Relaxed crystal structures

B6N (R-3m), relaxed in r2SCAN:
{"group": "R-3m", "cell": {"a": 5.425, "c": 12.216}, "sites": [["B", "18h", 0.1117, 0.8883, 0.3876], ["B", "18h", 0.1771, 0.8229, 0.5259], ["N", "6c", 0, 0, 0.1272]]}

B4C3 (R-3m), relaxed in r2SCAN:
{"group": "R-3m", "cell": {"a": 5.392, "c": 13.676}, "sites": [["B", "18h", 0.8003, 0.1997, 0.1101], ["C", "18h", 0.5, 0.5, 0.0576], ["B", "6c", 0, 0, 0.4074]]}
